Relaxed structures: amorphous SiO2/HfO2 with an oxide layer of 75% Ta and 25% Te

Each slab has the added oxide between SiO2 below and HfO2 above. Learned potentials melted, quenched and relaxed it. DFT then relaxed only its middle, for up to 12 steps.

A slab (Hf24O115Si24Ta6Te2), relaxed in r2SCAN:
171
Lattice="10.5 0 0 0 10.5 0 0 0 30" pbc="T T F"
O 6.931 1.698 5.235
O 6.355 4.455 5.464
O 7.755 9.486 5.459
O 8.863 3.273 5.584
O 6.727 7.056 5.734
O 9.401 7.14 5.822
Si 7.271 3.165 5.879
Si 6.895 0.259 6.036
O 5.298 10.439 6.039
O 0.881 2.665 6.072
O 4.234 6.1 6.149
Si 8.002 7.991 6.121
Si 5.842 5.8 6.28
O 1.516 6.285 6.287
O 3.029 1.208 6.657
Si 10.006 3.238 6.721
O 3.01 3.944 6.679
Si 10.464 6.344 6.828
Si 2.876 5.554 6.873
Si 2.219 2.569 6.991
Si 4.367 0.51 7.242
O 10.113 4.796 7.167
O 7.133 3.147 7.492
O 7.339 0.576 7.595
O 8.03 8.326 7.705
O 6.109 5.636 7.867
O 9.803 2.257 8.039
O 5.075 1.674 8.145
O 4.183 9.731 8.204
O 10.271 7.116 8.252
Si 6.678 1.872 8.362
O 2.779 5.827 8.472
O 1.797 2.549 8.571
Si 8.895 7.682 8.91
Si 0.375 2.017 9.24
Si 6.444 6.372 9.254
O 5.71 7.814 9.301
Si 4.459 8.82 9.549
O 8.023 6.524 9.553
O 0.418 0.453 9.687
O 7.038 2.034 9.88
Si 2.709 6.28 9.998
O 3.251 7.822 10.023
O 9.329 8.818 9.987
O 6.077 5.352 10.411
O 10.391 2.888 10.514
O 3.528 5.082 10.719
O 1.296 6.205 10.787
O 4.81 9.8 10.797
Si 10.194 9.954 10.773
Si 6.681 2.366 11.411
Si 4.949 4.795 11.374
O 5.324 3.244 11.619
O 0.831 9.256 11.732
O 9.255 0.339 11.761
O 7.989 3.138 11.93
Si 9.609 3.281 11.882
O 6.399 0.958 12.132
O 9.928 4.85 12.115
Si 0.743 5.755 12.241
Si 5.244 10.337 12.257
O 4.954 5.692 12.705
O 3.98 0.499 13.047
O 10.13 2.414 13.145
O 1.885 4.868 13.076
O 0.41 7.037 13.13
Si 0.653 8.633 13.248
O 5.889 9.157 13.188
Ta 9.393 0.693 13.716
O 9.783 9.31 13.807
O 1.886 8.92 14.248
Si 5.164 5.593 14.269
O 2.663 2.608 14.527
O 6.226 4.443 14.642
O 7.775 0.935 14.672
Si 5.648 8.682 14.719
O 5.446 7.091 14.806
Ta 3.621 0.957 14.867
Te 2.072 4.365 14.901
O 3.804 5.064 15.04
O 0.085 0.845 15.132
O 4.279 9.449 15.186
O 5.141 1.639 15.492
O 6.833 9.09 15.78
O 1.95 6.807 15.982
Ta 2.607 8.578 16.138
O 2.41 0.212 16.258
Te 7.235 0.405 16.476
Ta 6.114 3.935 16.528
O 9.278 6.707 16.516
O 8.946 10.42 16.949
Ta 0.446 0.434 17.013
O 6.483 5.655 17.048
O 7.505 3.036 17.285
O 1.045 8.885 17.254
O 0.76 2.133 17.438
O 4.549 3.485 17.404
Hf 0.533 6.527 17.455
O 3.875 8.302 17.507
O 0.823 4.679 17.796
Hf 7.884 6.856 17.849
O 5.782 9.987 18.759
O 0.022 0.058 18.903
O 8.377 5.355 18.959
O 1.91 7.014 19.022
O 9.752 7.453 19.015
O 6.174 7.417 19.134
O 2.704 1.838 19.168
O 6.214 1.991 19.308
Hf 1.067 3.253 19.254
Ta 4.62 8.699 19.323
Hf 4.392 3.029 19.401
O 9.578 2.609 19.478
O 2.727 9.491 19.509
Hf 0.833 8.771 19.64
Hf 7.709 3.416 19.664
O 2.93 4.354 19.838
O 5.781 4.487 19.814
O 8.095 10.183 20.49
O 0.565 4.878 20.556
Hf 6.339 0.542 20.702
Hf 9.668 0.896 20.719
Hf 2.327 6.025 20.695
Hf 2.656 0.631 20.818
Hf 6.276 6.15 20.787
Hf 9.445 6.095 20.753
O 4.291 7.079 20.922
O 4.624 9.849 20.965
O 1.025 2.106 21.146
O 4.33 2.004 21.216
O 7.926 4.759 21.222
O 7.87 7.346 21.245
O 0.813 10.072 21.177
O 7.835 2.079 21.264
O 0.757 7.383 21.25
O 2.612 0.935 22.872
O 6.115 0.936 22.872
O 9.61 0.929 22.869
O 2.607 6.184 22.87
O 6.113 6.186 22.867
O 9.616 6.179 22.868
O 2.613 3.46 23.061
O 6.112 3.462 23.058
O 9.612 3.455 23.064
O 2.613 8.71 23.062
O 6.112 8.712 23.059
O 9.614 8.707 23.061
Hf 7.861 7.593 23.349
Hf 0.863 2.341 23.353
Hf 4.362 2.345 23.353
Hf 7.861 2.342 23.354
Hf 0.862 7.59 23.354
Hf 4.361 7.596 23.351
Hf 6.112 4.929 24.449
Hf 2.612 4.928 24.452
Hf 9.612 4.927 24.453
Hf 2.613 10.177 24.454
Hf 6.113 10.178 24.453
Hf 9.612 10.175 24.453
O 0.86 0.967 24.824
O 4.363 0.97 24.824
O 7.863 0.969 24.828
O 0.86 6.217 24.829
O 4.361 6.22 24.82
O 7.862 6.22 24.82
O 0.864 3.776 24.879
O 4.363 3.779 24.879
O 7.859 3.779 24.879
O 0.863 9.026 24.88
O 4.363 9.028 24.88
O 7.861 9.027 24.876

A slab (Hf24O115Si24Ta6Te2), relaxed in r2SCAN:
171
Lattice="10.5 0 0 0 10.5 0 0 0 30" pbc="T T F"
O 0.493 5.216 5.255
O 2.573 7.153 5.443
O 10.473 7.84 5.698
O 10.097 2.412 5.859
Si 1.056 6.641 5.881
O 5.292 7.533 5.963
O 3.752 9.564 5.995
O 7.954 8.522 6.108
Si 0.107 3.94 6.247
O 7.368 5.939 6.323
Si 3.743 7.962 6.295
O 5.491 1.182 6.462
Si 6.806 7.455 6.579
O 10.063 10.273 6.585
O 2.925 1.389 6.734
Si 9.496 8.738 6.651
Si 4.159 0.345 6.887
O 8.011 1.134 6.995
Si 9.605 1.288 6.967
O 1.523 3.655 6.951
O 6.892 3.44 7.116
O 9.396 4.462 7.185
Si 7.82 4.749 7.348
Si 6.64 1.864 7.393
O 1.114 6.364 7.473
Si 2.595 2.684 7.625
O 3.906 3.559 7.944
O 3.295 7.754 7.86
O 6.683 7.696 8.19
O 9.544 8.254 8.212
O 5.128 5.672 8.412
O 4.412 10.347 8.424
O 10.08 1.79 8.461
Si 2.109 6.927 8.605
O 7.615 5.301 8.867
O 6.284 1.548 8.958
O 2.072 2.208 9.061
Si 4.027 4.717 9.065
Si 6.416 6.373 9.075
O 2.681 5.591 9.198
Si 0.562 2.385 9.583
O 1.337 7.923 9.58
Si 10.213 7.859 9.629
Si 5.231 0.487 9.691
O 0.214 3.944 9.718
O 9.85 6.385 10.179
O 6.331 10.067 10.518
O 3.983 4.231 10.625
O 6.264 6.67 10.652
O 9.809 9.021 10.677
O 4.257 1.118 10.777
O 0.322 1.532 10.912
Si 0.044 5.076 10.856
Te 7.931 0.596 10.983
O 1.493 5.44 11.448
Si 3.07 5.188 11.669
O 3.885 6.583 11.739
O 7.344 1.993 11.895
O 9.633 4.386 11.977
Si 5.498 6.587 12.114
Si 10.098 9.163 12.27
Si 3.973 1.171 12.408
Si 0.861 1.324 12.455
O 2.419 1.671 12.546
O 8.697 9.97 12.731
O 0.755 10.192 12.665
O 5.763 5.124 12.836
O 10.191 7.694 12.873
O 5.827 7.843 13.044
O 4.183 10.202 13.024
O 4.864 2.337 13.089
O 3.064 4.462 13.133
O 10.358 2.174 13.358
Te 9.114 3.788 13.696
O 8.62 5.737 13.905
Ta 4.638 4.046 14.012
Si 9.427 7.092 14.21
O 6.706 10.276 14.318
Ta 5.061 9.098 14.41
Si 8.226 9.901 14.454
O 8.485 8.317 14.696
O 10.437 4.146 14.987
O 3.885 7.834 15.116
O 9.191 0.308 15.35
O 4.668 5.41 15.301
O 0.065 6.884 15.308
O 4.224 2.914 15.591
O 4.419 0.025 15.656
O 6.07 8.394 16.055
Ta 5.08 6.854 16.502
Ta 4.864 1.504 16.608
O 1.221 2.25 16.641
O 6.638 1.881 16.865
Ta 0.264 3.913 16.857
O 6.629 5.864 16.938
O 0.268 9.072 16.913
Hf 10.393 0.629 16.989
O 1.462 5.5 17.018
Ta 0.098 7.205 17.183
O 9.334 2.647 17.439
O 9.441 5.387 17.454
O 4.029 6.83 18.119
O 4 1.14 18.259
O 9.042 0.232 18.501
O 9.11 7.649 18.461
Hf 7.662 5.792 18.648
O 1.119 0.672 18.715
Hf 7.66 2.044 18.711
O 1.066 3.838 18.844
O 3.692 3.889 18.771
O 6.833 3.911 18.846
O 1.22 7.266 18.774
O 6.511 0.288 18.869
O 6.549 7.548 18.881
Hf 2.522 5.596 18.988
Hf 2.465 2.216 19.157
Hf 7.712 9.18 19.183
O 4.034 9.177 20.137
O 9.172 2.266 20.164
O 9.194 5.612 20.173
Hf 5.019 0.389 20.292
Hf 10.419 0.357 20.295
Hf 5.218 3.943 20.268
Hf 5.033 7.471 20.275
Hf 10.426 7.503 20.342
Hf 10.259 3.943 20.416
O 3.911 5.766 20.479
O 3.854 2.087 20.606
O 6.424 2.172 20.645
O 9.129 9.158 20.571
O 1.228 5.655 20.744
O 6.442 5.654 20.666
O 1.178 2.147 20.806
O 1.089 9.177 20.782
O 6.479 9.176 20.823
O 0.054 0.417 22.405
O 5.303 0.42 22.409
O 0.055 3.918 22.401
O 5.303 3.924 22.411
O 0.052 7.418 22.402
O 5.303 7.42 22.412
O 2.583 0.417 22.608
O 7.833 0.416 22.595
O 2.584 3.915 22.605
O 7.834 3.917 22.596
O 2.584 7.418 22.607
O 7.83 7.414 22.603
Hf 1.471 2.166 22.89
Hf 6.718 2.166 22.886
Hf 1.471 5.666 22.887
Hf 6.716 5.664 22.894
Hf 1.47 9.166 22.89
Hf 6.718 9.166 22.889
Hf 4.057 0.416 23.997
Hf 9.304 0.414 23.987
Hf 4.056 3.916 23.997
Hf 9.306 3.914 23.986
Hf 4.056 7.417 23.998
Hf 9.307 7.413 23.988
O 0.102 2.169 24.361
O 2.911 2.167 24.422
O 5.353 2.17 24.363
O 8.16 2.164 24.41
O 0.102 5.664 24.358
O 2.91 5.667 24.417
O 5.353 5.667 24.373
O 8.161 5.662 24.416
O 0.103 9.163 24.361
O 2.912 9.167 24.421
O 5.355 9.169 24.367
O 8.162 9.167 24.411

A slab (Hf24O115Si24Ta6Te2), relaxed in r2SCAN:
171
Lattice="10.5 0 0 0 10.5 0 0 0 30" pbc="T T F"
O 1.396 0.926 5.369
O 4.021 1.155 5.411
O 2.792 8.955 5.416
O 6.609 2.054 5.564
O 0.823 3.657 5.675
Si 2.76 0.124 5.829
O 9.337 1.757 5.816
O 4.731 3.863 5.939
O 4.261 6.503 5.866
Si 0.438 2.083 6.059
Si 5.057 2.26 6.097
Si 2.963 7.455 6.247
O 1.676 6.366 6.263
O 9.622 5.495 6.476
Si 7.914 2.068 6.57
Si 0.707 5.04 6.613
Si 5.08 5.308 6.664
O 6.716 5.609 6.677
Si 8.201 5.135 7.246
O 8.079 3.522 7.274
O 2.84 0.066 7.448
O 0.707 1.94 7.641
O 5.08 1.998 7.71
O 3.342 8.028 7.724
O 7.493 1.018 7.76
O 5.368 9.921 8.023
O 1.086 4.467 8.125
O 4.499 5.243 8.194
Si 3.788 9.513 8.217
Si 6.01 0.874 8.439
O 8.447 5.785 8.703
Si 0.792 3.009 8.844
O 9.739 3.539 9.492
O 0.602 9.438 9.576
Si 4.472 5.156 9.8
O 3.359 9.603 9.781
Si 9.331 5.049 9.944
O 6.232 0.816 10.01
O 2.91 5.131 10.124
O 1.46 2.687 10.276
O 0.202 5.837 10.279
O 5.161 3.829 10.388
Si 1.982 9.015 10.409
O 5.345 6.407 10.461
Te 7.139 7.09 10.48
O 2.208 7.457 10.624
Si 1.724 5.954 10.846
Si 10.45 9.985 11.023
O 10.2 1.07 11.145
O 8.189 5.527 11.078
O 9.108 9.11 11.308
Si 6.341 1.132 11.601
Si 0.693 2.236 11.716
O 7.023 2.631 11.82
O 1.376 9.646 11.783
Si 5.482 3.251 11.88
O 4.861 1.726 12.042
O 6.981 7.966 12.069
O 1.73 5.386 12.335
O 6.928 10.402 12.408
O 1.935 1.849 12.665
O 10.246 3.198 12.679
Si 8.131 9.278 12.66
O 5.072 4.335 12.961
O 9.238 10.354 13.498
O 1.552 7.502 13.833
Si 1.807 5.928 13.86
O 8.229 8.348 14.08
Si 2.072 1.335 14.208
O 1.773 10.256 14.242
Si 4.839 5.162 14.343
O 5.875 6.473 14.306
O 3.252 5.441 14.456
Ta 9.86 3.601 14.552
O 8.255 4.553 14.605
O 0.59 5.132 14.635
O 3.503 1.534 14.914
Si 9.07 9.535 14.904
O 3.73 8.123 15.043
Te 5.51 8.617 15.02
O 0.901 2.139 15.062
Ta 1.829 8.746 15.381
O 8.942 2.235 15.644
O 5.552 4.504 15.628
Ta 7.155 5.777 15.836
O 10.37 9.213 15.78
O 7.91 10.197 15.847
O 8.925 6.445 16.098
O 6.008 1.868 16.316
O 1.336 7.11 16.365
O 6.363 7.591 16.48
O 5.275 9.842 16.477
O 10.351 3.968 16.633
Hf 4.159 1.207 16.77
Ta 7.712 1.351 16.807
O 2.6 9.813 16.79
Ta 0.064 5.889 16.974
Hf 0.478 2.064 17.215
O 2.509 2.433 17.351
O 7.077 5.144 17.624
O 9.451 0.805 17.793
O 1.515 5.436 18.35
Hf 6.143 8.923 18.298
O 7.061 0.29 18.411
O 4.716 2.72 18.506
O 7.685 2.721 18.462
O 9.68 6.356 18.548
O 4.279 8.01 18.465
O 8.139 8.433 18.535
O 4.343 0.137 18.627
O 1.162 0.324 18.637
O 0.932 8.275 18.668
O 4.508 5.138 18.785
Hf 2.772 3.934 18.869
Hf 2.707 9.281 18.884
Hf 9.855 9.446 18.88
Ta 6.191 4.007 18.962
O 0.635 2.937 19.057
O 6.24 7.658 19.985
Hf 7.703 1.294 20.084
Hf 0.881 6.596 20.076
Hf 4.359 6.73 20.092
Hf 8.258 6.834 20.082
Hf 4.542 1.375 20.201
Hf 1.151 1.453 20.259
O 2.869 2.579 20.372
O 6.558 5.163 20.423
O 2.675 7.804 20.379
O 9.651 0.39 20.47
O 6.218 2.628 20.485
O 9.747 8.107 20.53
O 2.758 0.047 20.632
O 2.66 5.268 20.598
O 6.2 0.057 20.671
O 9.737 5.428 20.723
O 0.983 1.235 22.273
O 4.493 1.235 22.276
O 7.982 1.235 22.276
O 0.987 6.486 22.273
O 4.491 6.484 22.275
O 7.985 6.485 22.275
O 0.987 3.955 22.463
O 4.489 3.954 22.465
O 7.991 3.955 22.466
O 0.983 9.206 22.477
O 4.487 9.205 22.474
O 7.981 9.204 22.475
Hf 2.739 5.069 22.751
Hf 6.239 5.071 22.751
Hf 9.739 5.069 22.753
Hf 2.735 10.317 22.758
Hf 6.234 10.322 22.763
Hf 9.731 10.318 22.76
Hf 0.985 2.482 23.857
Hf 4.487 2.483 23.858
Hf 7.987 2.483 23.86
Hf 0.984 7.729 23.863
Hf 4.485 7.729 23.863
Hf 7.981 7.729 23.864
O 2.735 1.183 24.23
O 6.236 1.187 24.239
O 9.732 1.183 24.233
O 2.735 6.43 24.229
O 6.236 6.432 24.233
O 9.735 6.432 24.231
O 2.736 3.625 24.276
O 6.238 3.629 24.278
O 9.74 3.627 24.282
O 2.735 8.872 24.286
O 6.232 8.876 24.292
O 9.731 8.873 24.287

A slab (Hf24O115Si24Ta6Te2), relaxed in r2SCAN:
171
Lattice="10.5 0 0 0 10.5 0 0 0 30" pbc="T T F"
O 1.267 0.123 5.353
O 6.557 0.323 5.547
O 2.345 2.781 5.524
O 0.49 7.967 5.457
O 9.202 10.196 5.593
O 3.813 0.568 5.665
O 9.549 5.747 5.845
Si 0.176 9.542 5.925
Si 2.338 1.19 5.982
O 1.743 5.409 6.01
O 5.148 8.707 5.954
O 7.135 4.186 6.171
O 4.388 4.452 6.238
Si 0.481 6.482 6.243
Si 5.132 10.328 6.21
O 7.004 6.656 6.266
Si 2.765 4.144 6.38
Si 8.097 5.47 6.546
Si 7.849 10.387 6.478
Si 6.256 7.944 6.885
Si 5.749 4.013 7.061
O 7.51 8.94 7.149
O 0.181 9.492 7.539
O 1.971 1.234 7.566
O 5.652 2.505 7.615
O 7.8 0.941 7.739
O 5.297 0.058 7.835
O 0.517 6.892 7.817
O 2.685 3.723 7.95
O 8.501 5.274 8.121
O 5.387 7.601 8.215
Si 6.307 1.23 8.387
O 5.978 4.854 8.452
Si 0.326 8.301 8.607
Si 2.272 2.344 8.695
Si 7.343 5.171 9.247
O 3.687 2.11 9.559
O 9.525 8.099 9.616
O 1.556 8.695 9.607
O 1.128 2.616 9.796
Si 5.479 7.187 9.758
O 6.137 1.192 9.966
O 6.965 6.549 9.993
O 4.252 6.223 10.192
O 7.56 4.035 10.342
Si 4.821 1.843 10.703
O 5.509 8.455 10.752
Si 1.375 3.358 11.237
O 2.718 4.295 11.2
Si 9.261 7.956 11.242
Si 1.623 8.343 11.204
O 1.877 6.748 11.287
Si 3.199 5.834 11.368
O 0.109 4.266 11.581
O 3.966 0.965 11.724
O 5.651 2.874 11.666
O 9.104 6.396 11.721
Si 6.913 3.895 11.841
O 7.943 8.802 11.755
O 0.151 8.587 11.872
O 2.854 9.102 11.927
Si 6.357 8.646 12.127
O 1.617 2.194 12.349
Si 9.512 5.013 12.505
O 6.135 5.088 12.541
Si 3.862 10.163 12.635
O 8.305 3.902 12.703
O 3.857 6.153 12.812
O 5.45 9.802 12.854
O 6.233 7.461 13.213
Si 5.346 6.127 13.449
O 3.089 0.121 14.013
O 10.073 5.435 13.958
Ta 2.234 2.372 14.148
O 1.784 4.111 14.272
O 4.028 2.454 14.765
O 3.94 8.263 14.907
O 5.257 5.839 15.041
O 8.798 9.454 15.188
O 1.053 1.733 15.425
Ta 0.785 5.481 15.461
O 1.067 9.505 15.637
Ta 2.901 9.565 15.742
O 2.533 6.051 15.761
O 8.682 2.697 15.872
Te 6.901 9.112 15.94
O 0.029 7.105 16.128
Ta 4.231 6.801 16.381
Ta 9.955 8.906 16.541
Te 4.674 2.257 16.637
Ta 10.136 2.291 16.701
O 0.451 4.162 16.713
O 3.517 0.608 16.771
O 6.915 0.162 17.015
O 3.514 3.665 17.044
O 5.612 7.965 16.971
O 8.093 7.996 16.991
O 2.928 8.205 17.138
O 9.701 0.435 17.281
O 4.133 6.093 18.256
O 9.861 8.694 18.497
O 9.579 2.685 18.587
Hf 8.087 0.673 18.731
O 4.475 1.954 18.662
O 1.79 2.346 18.869
O 7.055 2.448 18.858
Hf 2.808 4.223 18.905
O 6.908 5.782 18.874
O 9.417 5.782 18.852
O 1.718 5.937 18.936
O 4.248 9.449 19.007
O 1.734 9.494 18.999
Hf 8.188 7.488 19.112
Hf 2.913 7.75 19.178
O 7.276 9.36 19.195
Hf 3.022 0.587 19.32
Hf 8.214 4.168 19.291
O 9.629 0.574 20.139
O 4.355 4.157 20.174
Hf 0.334 2.361 20.343
Hf 5.519 5.874 20.329
Hf 0.229 9.332 20.34
Hf 5.601 2.323 20.369
Hf 0.262 5.881 20.389
Hf 5.643 9.383 20.415
O 4.363 7.511 20.56
O 9.588 4.06 20.731
O 9.557 7.613 20.674
O 4.345 0.697 20.822
O 6.88 0.706 20.767
O 1.62 4.105 20.753
O 6.859 7.53 20.81
O 1.603 7.649 20.819
O 1.591 0.678 20.874
O 6.843 4.112 20.854
O 0.469 2.371 22.493
O 5.716 2.377 22.498
O 0.461 5.875 22.497
O 5.713 5.871 22.483
O 0.463 9.365 22.498
O 5.716 9.366 22.491
O 2.994 2.369 22.692
O 8.242 2.373 22.686
O 2.987 5.871 22.685
O 8.24 5.873 22.695
O 2.991 9.369 22.686
O 8.241 9.374 22.699
Hf 1.878 0.619 22.978
Hf 7.129 0.623 22.982
Hf 1.877 4.12 22.976
Hf 7.126 4.124 22.977
Hf 1.873 7.62 22.98
Hf 7.128 7.622 22.977
Hf 4.462 2.37 24.081
Hf 9.713 2.373 24.075
Hf 4.463 5.87 24.068
Hf 9.711 5.872 24.084
Hf 4.462 9.368 24.074
Hf 9.714 9.372 24.085
O 0.507 0.622 24.448
O 5.755 0.62 24.449
O 0.506 4.124 24.448
O 5.756 4.127 24.449
O 5.755 7.617 24.444
O 3.315 0.618 24.505
O 8.567 0.629 24.51
O 3.315 4.122 24.502
O 8.564 4.121 24.505
O 0.505 7.623 24.458
O 3.315 7.62 24.501
O 8.563 7.623 24.51

A slab (Hf24O115Si24Ta6Te2), relaxed in r2SCAN:
171
Lattice="10.5 0 0 0 10.5 0 0 0 30" pbc="T T F"
O 7.506 3.908 5.187
O 5.923 6.235 5.377
O 10.264 2.8 5.464
Si 6.281 4.722 5.948
Si 8.931 3.667 5.973
O 4.933 3.802 6.02
O 3.517 6.931 6.006
O 5.306 8.948 6.019
O 1.143 0.468 6.095
O 2.437 2.69 6.101
Si 5.055 7.336 6.242
O 4.754 1.205 6.312
O 9.44 5.187 6.283
Si 0.943 2.064 6.38
O 1.452 8.335 6.501
Si 3.985 2.627 6.649
O 1.377 5.684 6.826
Si 2.263 7.018 7.009
Si 4.836 10.209 6.977
Si 1.723 9.815 7.079
O 8.547 2.899 7.356
O 6.855 5.044 7.437
O 3.308 9.922 7.405
Si 10.419 5.594 7.504
O 5.298 7.05 7.83
O 0.447 2.175 7.949
O 3.798 2.827 8.254
O 10.167 6.987 8.281
O 5.816 10.239 8.283
Si 6.586 6.3 8.422
Si 9.658 3 8.534
O 7.691 7.498 8.487
O 1.031 9.946 8.501
O 2.628 7.058 8.589
O 10.247 4.505 8.687
Si 9.057 7.412 9.352
Si 6.129 0.388 9.744
Si 4.046 2.626 9.827
O 7.739 0.413 9.889
O 5.475 1.861 9.944
O 9.55 8.807 9.903
Si 0.457 9.584 9.941
O 9.15 2.574 9.966
O 6.509 5.674 9.957
Si 2.65 7.442 10.152
O 2.832 1.758 10.531
O 4.183 7.82 10.476
O 4.035 4.087 10.55
O 8.865 6.43 10.628
O 1.619 8.638 10.604
O 10.395 0.418 10.683
Si 8.939 1.149 10.685
O 5.506 10 10.945
O 2.265 6.1 10.973
Si 7.367 6.267 11.249
O 6.733 7.754 11.416
Si 5.3 8.48 11.417
Si 3.036 4.834 11.607
Si 2.394 2.142 12.067
O 1.941 3.712 12.059
O 8.449 1.497 12.158
O 7.508 5.603 12.73
O 1.303 1.181 12.793
O 3.808 2.079 12.873
O 3.888 5.363 12.897
O 4.758 8.335 12.92
Si 7.907 1.713 13.643
O 6.362 1.225 13.745
O 7.868 3.298 14.053
Si 4.487 8.694 14.431
O 3.878 10.176 14.447
Ta 4.546 1.435 14.5
O 0.359 2.912 14.482
Te 0.54 1.048 14.626
O 9.061 0.952 14.555
Ta 7.867 5.099 14.614
O 2.02 5.038 14.842
Ta 4.013 5.374 14.808
O 9.773 5.192 14.87
O 5.915 6.104 14.905
O 4.781 3.641 14.983
O 3.464 7.577 15.046
Si 0.616 4.337 15.262
O 5.894 8.804 15.298
O 2.785 1.827 15.436
O 8.235 6.998 15.835
O 5.534 1.32 16.173
O 7.305 4.443 16.334
Te 6.485 7.482 16.519
O 3.741 5.76 16.722
Hf 5.844 3.102 16.775
O 0.73 3.878 16.826
Hf 2.422 7.498 16.948
O 0.6 8.74 16.897
O 0.611 1.091 17.048
Hf 2.163 2.41 17.226
O 4.036 3.325 17.53
O 0.666 6.373 17.499
Ta 9.597 7.593 17.531
O 7.797 8.773 17.481
O 3.416 9.128 17.537
O 8.92 6.049 18.513
Hf 0.466 10.296 18.646
O 6.342 3.09 18.692
O 2.859 6.664 18.742
O 2.514 1.073 18.779
O 5.618 8.629 18.818
O 8.97 0.553 18.893
O 9.195 3.528 18.912
O 2.071 3.807 18.929
Hf 3.907 4.888 18.893
O 5.771 5.749 18.852
O 5.696 0.475 19.043
Hf 0.264 4.803 18.968
O 9.735 8.637 19.056
Hf 7.526 4.665 19.348
Ta 3.98 9.804 19.267
Ta 7.364 9.824 19.271
O 1.935 9.14 19.605
O 4.105 3.278 20.349
Hf 5.76 2.061 20.434
Hf 9.234 2.068 20.409
Hf 5.775 7.205 20.413
Hf 2.228 2.268 20.486
O 0.738 6.02 20.538
Hf 2.258 7.364 20.511
O 0.501 0.746 20.597
O 0.429 3.263 20.649
O 7.377 8.559 20.558
O 4.074 8.536 20.69
O 7.444 0.661 20.843
O 7.496 3.213 20.827
O 3.949 5.97 20.834
O 3.931 0.704 20.851
O 7.284 5.881 20.89
O 2.222 1.837 22.533
O 5.723 1.841 22.533
O 9.223 1.836 22.534
O 2.221 7.084 22.517
O 5.719 7.088 22.516
O 9.225 7.085 22.52
O 2.222 4.555 22.717
O 5.724 4.56 22.72
O 9.226 4.555 22.715
O 2.221 9.81 22.724
O 5.723 9.813 22.727
O 9.222 9.809 22.724
Hf 0.472 0.424 23.015
Hf 3.972 0.424 23.015
Hf 7.473 0.425 23.017
Hf 0.474 5.672 22.998
Hf 3.972 5.671 22.998
Hf 7.476 5.671 22.996
Hf 2.223 3.087 24.115
Hf 5.724 3.089 24.114
Hf 9.225 3.089 24.114
Hf 2.221 8.33 24.106
Hf 5.722 8.331 24.106
Hf 9.222 8.333 24.107
O 0.476 1.79 24.491
O 3.974 1.789 24.49
O 7.474 1.792 24.492
O 0.473 4.234 24.533
O 3.972 4.232 24.531
O 7.476 4.234 24.529
O 0.475 7.035 24.475
O 3.971 7.034 24.474
O 7.471 7.037 24.47
O 0.47 9.477 24.537
O 3.97 9.475 24.535
O 7.473 9.477 24.539
